Relaxed structures from a DFT study of an O vacancy in a stack of monoclinic HfO2(010) between Mo(110) electrodes

They can include metastable forms and reference structures, such as a clean host or a free molecule. Learned potentials proposed many of the starting structures, and made any amorphous part.

A periodic cell (Hf56Mo75O111, net moment 1 μB), relaxed in HSE06:
242
Lattice="10.59 0 0 -1.6816 10.0883 0 0.6864 0.2743 29.7696" pbc="T T T"
Mo 3.633 1.62 0
Mo 6.47 2.228 0.02
Mo 9.127 2.873 0.072
Mo 1.228 3.579 0.06
Mo 6.806 7.627 0.052
Mo 1.686 8.891 0.103
Mo 9.004 0.201 0.193
Mo 6.68 5.001 0.182
Mo 1.374 6.323 0.156
Mo 4.956 0.574 2.149
Mo 7.6 1.229 2.18
Mo -0.208 1.91 2.245
Mo 2.457 2.579 2.204
Mo 5.155 3.256 2.164
Mo 7.913 3.953 2.183
Mo -0.038 4.586 2.21
Mo 2.722 5.286 2.169
Mo 5.394 5.93 2.188
Mo 8.153 6.675 2.22
Mo 0.249 7.248 2.212
Mo 3.017 7.976 2.159
Mo 5.702 8.643 2.185
Mo 8.432 9.336 2.218
Mo 0.54 9.985 2.186
Mo 8.862 0.227 4.421
Mo 0.995 0.905 4.392
Mo 3.699 1.585 4.373
Mo 6.419 2.261 4.375
Mo 9.108 2.918 4.408
Mo 1.244 3.594 4.392
Mo 3.947 4.269 4.368
Mo 6.658 4.948 4.4
Mo 9.374 5.599 4.422
Mo 1.493 6.263 4.379
Mo 4.216 6.958 4.38
Mo 6.931 7.628 4.377
Mo -0.953 8.309 4.437
Mo 1.763 8.97 4.356
Mo 4.466 9.646 4.398
Mo 2.96 7.936 6.524
Mo 4.95 0.541 6.561
Mo 7.648 1.244 6.58
Mo 10.353 1.896 6.62
Mo 2.525 2.6 6.567
Mo 5.197 3.257 6.587
Mo 7.903 3.933 6.62
Mo 0.018 4.608 6.599
Mo 2.715 5.274 6.561
Mo 5.463 5.96 6.593
Mo 0.289 7.313 6.59
Mo 5.687 8.632 6.626
Mo 8.405 9.308 6.627
Mo 0.551 10.012 6.602
Mo 8.128 6.608 6.675
Mo 4.021 7.022 8.626
Mo 1.126 0.888 8.674
Mo 6.343 2.241 8.663
Mo 9.173 2.848 8.71
Mo 1.39 3.521 8.715
Mo 9.51 5.586 8.722
Mo 1.797 8.951 8.688
Mo 4.525 9.684 8.743
Mo 8.773 0.188 8.768
Mo 3.813 1.655 8.829
Mo 3.929 4.344 8.774
Mo -0.922 8.29 8.758
Mo 6.451 5.017 8.861
Mo 1.409 6.161 8.892
Mo 7.023 7.617 8.864
O 3.494 8.526 10.236
O 6.806 3.492 10.35
O 9.396 4.204 10.347
O 0.428 9.192 10.327
O 9.057 1.477 10.489
O 6.742 6.249 10.625
O 3.569 1.47 10.823
O 1.463 6.464 10.934
Hf 5.093 7.399 11.179
Hf 0.018 2.664 11.261
Hf -0.282 7.406 11.34
Hf 5.217 2.574 11.369
Hf 2.673 4.946 11.571
Hf 7.909 4.76 11.699
Hf 2.101 9.761 11.694
Hf 7.426 9.928 11.76
O 5.507 0.782 12.293
O 0.23 0.866 12.278
O 4.421 5.901 12.312
O 9.641 5.871 12.418
O 1.332 3.568 12.607
O 6.001 8.547 12.651
O 9.261 3.428 12.849
O 3.966 3.498 12.809
O 6.594 3.496 12.845
O 0.712 8.495 12.819
O 8.629 8.517 12.794
O 3.306 8.493 12.958
O 8.107 0.858 13.211
O 7.125 5.907 13.247
O 2.857 0.806 13.265
O 1.936 5.845 13.372
Hf -0.574 9.881 13.841
Hf 0.144 4.878 13.874
Hf 5.381 4.894 13.878
Hf 4.676 9.857 13.854
Hf 2.755 2.571 14.28
Hf 8.026 2.593 14.318
Hf 1.996 7.62 14.341
Hf 7.279 7.633 14.29
O 0.997 1.558 14.898
O 5.437 6.65 14.929
O 6.292 1.527 14.95
O 0.145 6.615 14.954
O 8.691 9.029 15.339
O 1.527 3.955 15.427
O 4.174 3.976 15.356
O 9.473 3.983 15.361
O 3.403 9.041 15.428
O 6.055 9.017 15.403
O 6.809 3.984 15.467
O 0.736 9.023 15.455
O 3.652 1.574 15.84
O 8.957 1.559 15.834
O 8.111 6.604 15.834
O 2.832 6.602 15.903
Hf 0.125 2.592 16.452
Hf 5.417 2.589 16.468
Hf -0.704 7.649 16.468
Hf 4.594 7.633 16.492
Hf 2.843 4.832 16.907
Hf 8.132 4.845 16.9
Hf 2.014 9.899 16.907
Hf 7.312 9.897 16.89
O 9.888 5.895 17.547
O 5.432 0.868 17.589
O 10.742 0.854 17.557
O 4.614 5.869 17.558
O 6.721 3.446 17.977
O 1.417 3.459 17.951
O 9.364 3.464 18.024
O 0.583 8.513 17.966
O 5.875 8.517 17.952
O 8.52 8.513 18.028
O 4.069 3.463 18.051
O 3.229 8.518 18.063
O 8.096 0.835 18.436
O 2.785 0.852 18.436
O 1.96 5.886 18.439
O 7.25 5.882 18.437
Hf 0.206 4.871 19.038
Hf 5.499 4.842 19.08
Hf -0.635 9.902 19.067
Hf 4.65 9.896 19.073
Hf 2.796 2.583 19.522
Hf 8.094 2.582 19.504
Hf 1.945 7.633 19.512
Hf 7.235 7.621 19.493
O 0.181 6.605 20.145
O 1.073 1.523 20.237
O 6.383 1.527 20.209
O 5.479 6.592 20.158
O 9.52 3.987 20.524
O 8.66 9.029 20.536
O 1.574 3.993 20.617
O 4.227 3.97 20.58
O 6.88 3.97 20.64
O 0.723 9.014 20.639
O 3.376 9.011 20.566
O 6.002 8.997 20.636
O 3.723 1.546 21.022
O 9.069 1.539 21.037
O 8.118 6.615 21.047
O 2.829 6.588 21.055
Hf 0.155 2.698 21.626
Hf 5.46 2.589 21.69
Hf -0.707 7.643 21.659
Hf 4.577 7.604 21.698
Hf 7.238 9.865 22.044
Hf 2.883 4.851 22.135
Hf 8.139 4.86 22.125
Hf 2.014 9.881 22.102
O 9.91 5.882 22.727
O 5.44 0.851 22.788
O 4.64 5.859 22.77
O 9.396 3.431 23.138
O 1.462 3.487 23.119
O 6.758 3.465 23.156
O 0.557 8.503 23.157
O 3.198 8.502 23.241
O 5.84 8.494 23.181
O 8.516 8.646 23.176
O 4.108 3.458 23.281
O 2.787 0.814 23.607
O 8.142 0.8 23.599
O 2.019 5.887 23.691
O 7.283 5.908 23.674
Hf 5.545 4.824 24.337
Hf 0.219 4.884 24.262
Hf -0.669 9.846 24.33
Hf 4.608 9.895 24.301
Hf 8.186 2.546 24.689
Hf 2.844 2.554 24.696
Hf 1.882 7.644 24.736
Hf 7.187 7.665 24.738
O 1.013 1.602 25.102
O 0.125 6.646 25.285
O 6.457 1.49 25.391
O 5.442 6.59 25.387
O 9.537 3.987 25.583
O 8.553 9.03 25.676
O 6.944 3.885 25.804
O 3.263 9.027 25.774
O 1.639 3.899 25.9
O 4.319 4.012 25.859
O 0.575 9.009 25.86
O 5.893 8.978 25.916
O 9.232 1.473 26.13
O 3.896 1.619 26.188
O 2.729 6.621 26.328
O 8.02 6.668 26.308
Hf 0.335 2.544 26.909
Hf 4.456 7.644 26.853
Hf 9.744 7.673 26.923
Hf 5.686 2.562 27.029
Hf 2.972 4.828 27.249
Hf 8.293 4.825 27.208
Hf 1.565 10.149 27.295
Hf 6.958 10.072 27.301
O 1.508 1.023 27.587
O 10.042 5.818 27.66
O 9.364 3.268 27.941
O 7.187 1.329 27.964
O 4.539 5.974 28.09
O 6.653 4.084 28.319
O 4.961 0.327 28.434
O 8.507 9.08 28.353
Mo 1.713 1.288 29.636
Mo 10.051 6.025 29.643
Mo 5.011 9.995 29.594
Mo 4.569 4.486 29.696
Mo -0.299 8.558 29.711
Mo 4.994 7.286 29.757
